Relaxed structures from a DFT study of gaseous GaBr3(NHMe2); name: tribromo(dimethylamine)gallium

They can include metastable forms and fragments. An ion may have rearranged or come apart. Learned potentials proposed many of the starting structures.

The neutral form of GaBr3(NHMe2) (3 Br, 2 C, 1 Ga, 7 H and 1 N atoms, singlet), relaxed in ωB97X-D3(BJ):
14
pbc="F F F"
Ga -1.763 -0.225 -0.037
Br -1.675 -0.92 -2.225
Br -2.298 -1.833 1.519
Br -2.732 1.826 0.339
C 0.747 1.244 -0.448
N 0.208 0.149 0.389
C 1.029 -1.078 0.296
H 0.129 2.141 -0.314
H 1.791 1.461 -0.176
H 0.698 0.933 -1.5
H 0.191 0.458 1.359
H 0.613 -1.843 0.964
H 2.074 -0.865 0.569
H 0.987 -1.447 -0.737

The cation of GaBr3(NHMe2) (3 Br, 2 C, 1 Ga, 7 H and 1 N atoms, charge +1, doublet), relaxed in ωB97X-D3(BJ):
14
pbc="F F F"
Ga -1.63 -0.246 -0.192
Br -1.777 -0.924 -2.307
Br -2.64 -1.31 1.661
Br -2.956 1.442 0.8
C 0.807 1.242 -0.489
N 0.246 0.136 0.339
C 1.074 -1.102 0.258
H 0.194 2.145 -0.357
H 1.841 1.453 -0.184
H 0.79 0.937 -1.544
H 0.227 0.444 1.312
H 0.654 -1.868 0.924
H 2.108 -0.882 0.558
H 1.062 -1.467 -0.778

The anion of GaBr3(NHMe2) (3 Br, 2 C, 1 Ga, 7 H and 1 N atoms, charge -1, doublet), relaxed in ωB97X-D3(BJ):
14
pbc="F F F"
Ga -1.96 -0.211 -0.267
Br -1.113 -1.23 -2.468
Br -2.237 -2.005 1.377
Br -2.364 1.993 1.098
C 0.672 1.216 -0.558
N 0.1 0.165 0.294
C 0.981 -1.004 0.397
H 0 2.084 -0.55
H 1.671 1.522 -0.197
H 0.753 0.827 -1.583
H -0.085 0.555 1.216
H 0.533 -1.734 1.082
H 1.985 -0.713 0.756
H 1.064 -1.465 -0.597

The neutral form of GaBr2(NHMe2) (2 Br, 2 C, 1 Ga, 7 H and 1 N atoms, doublet), relaxed in ωB97X-D3(BJ):
13
pbc="F F F"
Ga -1.294 1.544 0.359
Br 0.152 3.38 0.131
Br -1.456 0.659 2.526
C -0.73 -1.194 -0.667
N -0.017 0.085 -0.492
C 1.242 -0.076 0.266
H -0.084 -1.949 -1.145
H -1.626 -1.035 -1.283
H -1.042 -1.557 0.322
H 0.207 0.474 -1.404
H 1.739 0.899 0.347
H 0.999 -0.434 1.275
H 1.908 -0.798 -0.234

The cation of GaBr2(NHMe2) (2 Br, 2 C, 1 Ga, 7 H and 1 N atoms, charge +1, singlet), relaxed in ωB97X-D3(BJ):
13
pbc="F F F"
Ga -0.826 1.52 0.664
Br -1.003 3.422 -0.45
Br -1.46 0.738 2.634
C -0.759 -1.004 -0.708
N 0.146 0.14 -0.384
C 1.379 -0.305 0.332
H -0.216 -1.751 -1.303
H -1.624 -0.639 -1.28
H -1.101 -1.46 0.231
H 0.427 0.583 -1.26
H 2.041 0.557 0.498
H 1.091 -0.741 1.297
H 1.906 -1.059 -0.269

The anion of GaBr2(NHMe2) (2 Br, 2 C, 1 Ga, 7 H and 1 N atoms, charge -1, singlet), relaxed in ωB97X-D3(BJ):
13
pbc="F F F"
Ga -1.952 -0.615 -1.251
Br -3.199 0.325 0.852
Br -1.555 1.698 -2.398
C 1.259 0.193 -0.742
N 0.056 0.093 0.068
C 0.228 -0.671 1.292
H 1.049 0.824 -1.617
H 2.121 0.614 -0.182
H 1.541 -0.813 -1.097
H -0.347 1.006 0.251
H -0.713 -0.652 1.859
H 0.46 -1.719 1.035
H 1.051 -0.283 1.929
